Relaxed structures: Ba0.5Sr0.5ZrO3/La0.5Y0.5LuO3 on SrZr0.25Sn0.75O3(001)

Each layer is strained to the substrate's lattice, and an alloy is one ordered cell. In a superlattice, the layers' middles were held while the interfaces relaxed.

Bulk Ba0.5Sr0.5ZrO3, strained in its (001) plane, started from a⁻a⁻c⁺ tilts (Ba0.5Sr0.5ZrO3), relaxed in r2SCAN:
{"group": "P2_1/m", "cell": {"a": 5.745, "b": 8.475, "c": 5.745, "beta": 90.0}, "sites": [["Ba", "2e", 0.4905, 0.25, 0.0096], ["O", "2e", 0.0234, 0.75, 0.0382], ["O", "2e", 0.4616, 0.75, 0.4769], ["O", "4f", 0.2071, 0.0312, 0.2929], ["O", "4f", 0.288, 0.0001, 0.788], ["Sr", "2e", 0.0098, 0.75, 0.49], ["Zr", "2a", 0, 0, 0], ["Zr", "2d", 0.5, 0, 0.5]]}

Bulk La0.5Y0.5LuO3, strained in its (001) plane, started from a⁻a⁻c⁺ tilts (La0.5Y0.5LuO3), relaxed in r2SCAN:
{"group": "P2_1/m", "cell": {"a": 5.745, "b": 8.422, "c": 5.745, "beta": 90.0}, "sites": [["La", "2e", 0.4873, 0.25, 0.0488], ["Lu", "2a", 0, 0, 0], ["Lu", "2d", 0.5, 0, 0.5], ["O", "2e", 0.1157, 0.75, 0.071], ["O", "2e", 0.3551, 0.75, 0.5463], ["O", "4f", 0.1907, 0.0767, 0.3104], ["O", "4f", 0.3047, 0.0675, 0.8039], ["Y", "2e", 0.0221, 0.25, 0.5499]]}

Bulk La0.5Y0.5LuO3, strained in its (001) plane, started from a⁻a⁻c⁻ tilts (La0.5Y0.5LuO3), relaxed in r2SCAN:
{"group": "Pmma", "cell": {"a": 8.556, "b": 5.745, "c": 5.745}, "sites": [["La", "2e", 0.25, 0, 0.5243], ["Lu", "2a", 0, 0, 0], ["Lu", "2d", 0, 0.5, 0.5], ["O", "2e", 0.25, 0, 0.1265], ["O", "2f", 0.25, 0.5, 0.3467], ["O", "8l", 0.0835, 0.2556, 0.7546], ["Y", "2f", 0.25, 0.5, 0.9578]]}

A superlattice of the two layers (5 Ba, 7 La, 13 Lu, 72 O, 6 Sr, 6 Y and 11 Zr atoms), relaxed in r2SCAN:
120
Lattice="5.745 0 0 0 5.745 0 0 0.0029 50.7421" pbc="T T T"
O 3.961 0.96 0.087
O 4.847 3.853 0.239
O 0.166 0.061 2.1
Ba 2.873 5.7 2.138
Sr 0.058 2.809 2.231
O 2.641 2.864 2.156
O 4.582 1.688 4.202
Zr 2.859 2.848 4.242
O 4.076 4.525 4.177
O 1.702 1.146 4.312
Zr 0.015 5.723 4.252
O 1.126 3.988 4.351
O 5.712 0.021 6.373
Sr 5.718 2.84 6.39
O 2.927 2.868 6.38
Ba 2.884 5.721 6.373
Zr 0 0.001 8.498
O 4.043 1.172 8.498
O 1.132 1.742 8.498
Zr 2.873 2.874 8.498
O 4.613 4.005 8.498
O 1.702 4.576 8.498
O 0 0.001 10.622
Ba 2.873 0.001 10.622
Sr 0 2.874 10.622
O 2.873 2.874 10.622
Zr 0 0.002 12.747
O 1.702 1.172 12.747
O 4.613 1.742 12.747
Zr 2.873 2.874 12.747
O 1.132 4.006 12.747
O 4.043 4.576 12.747
O 0 0.002 14.871
Ba 2.872 0.002 14.871
Sr 0 2.874 14.871
O 2.872 2.874 14.871
Zr 5.741 0.004 16.996
O 4.045 1.187 17.037
O 1.121 1.742 16.976
Zr 2.858 2.882 16.998
O 4.594 4.014 17.001
O 1.697 4.583 16.965
Ba 2.856 0.031 19.135
Sr 0.03 2.925 19.071
O 2.727 2.891 19.122
O 0.046 5.654 19.121
O 4.612 1.761 21.007
Zr 5.714 0.017 21.256
Zr 2.873 2.896 21.261
O 1.116 4.017 21.339
O 3.937 4.65 21.276
O 1.708 1.14 21.449
O 5.373 0.005 23.308
O 3.165 2.679 23.307
La 2.961 0.155 23.398
Sr 5.692 2.934 23.351
O 1.877 4.748 24.978
O 0.896 1.916 25.257
Lu 2.765 2.853 25.526
Lu 0.054 5.719 25.521
O 3.887 1.029 25.75
O 4.608 3.952 26.039
Y 5.679 2.588 27.488
La 2.982 5.474 27.518
O 0.658 0.371 27.594
O 2.061 3.175 27.614
O 4.043 1.175 29.006
O 4.651 3.997 28.97
Lu 0.004 0.008 29.682
Lu 2.919 2.889 29.687
O 1.15 1.76 30.342
O 1.727 4.588 30.295
La 2.79 0.285 31.795
O 3.736 2.601 31.783
Y 0.164 3.169 31.777
O 5.07 5.34 31.786
O 1.096 1.786 33.251
O 1.75 4.621 33.329
Lu 0 0.003 33.897
Lu 2.873 2.875 33.897
O 3.995 1.13 34.466
O 4.649 3.965 34.543
O 0.664 0.411 36.003
Y 5.618 2.589 36.003
O 2.04 3.141 36.003
La 2.945 5.467 36.003
O 3.995 1.13 37.54
O 4.649 3.965 37.463
Lu 0 0.003 38.109
Lu 2.873 2.875 38.109
O 1.75 4.621 38.677
O 1.096 1.786 38.754
La 2.8 0.283 40.214
O 3.705 2.61 40.214
Y 0.127 3.162 40.214
O 5.081 5.34 40.214
O 1.102 1.788 41.664
O 1.743 4.626 41.748
Lu 0.004 0.016 42.323
Lu 2.861 2.885 42.325
O 4.03 1.179 42.927
O 4.623 4.003 42.975
O 0.688 0.44 44.427
Y 5.576 2.601 44.416
O 2.019 3.144 44.421
La 2.965 5.48 44.453
O 4.656 4.004 45.89
O 4.055 1.191 45.955
Lu 0.046 0.018 46.506
Lu 2.843 2.894 46.508
O 1.897 4.764 46.946
O 1.103 1.824 47.3
La 2.83 0.294 48.628
O 3.65 2.666 48.594
O 5.205 5.366 48.647
Y 0.052 3.122 48.793
O 1.691 4.571 50.208
O 1.124 1.666 50.265
Lu 2.96 2.891 50.713
Zr 5.707 5.722 50.704
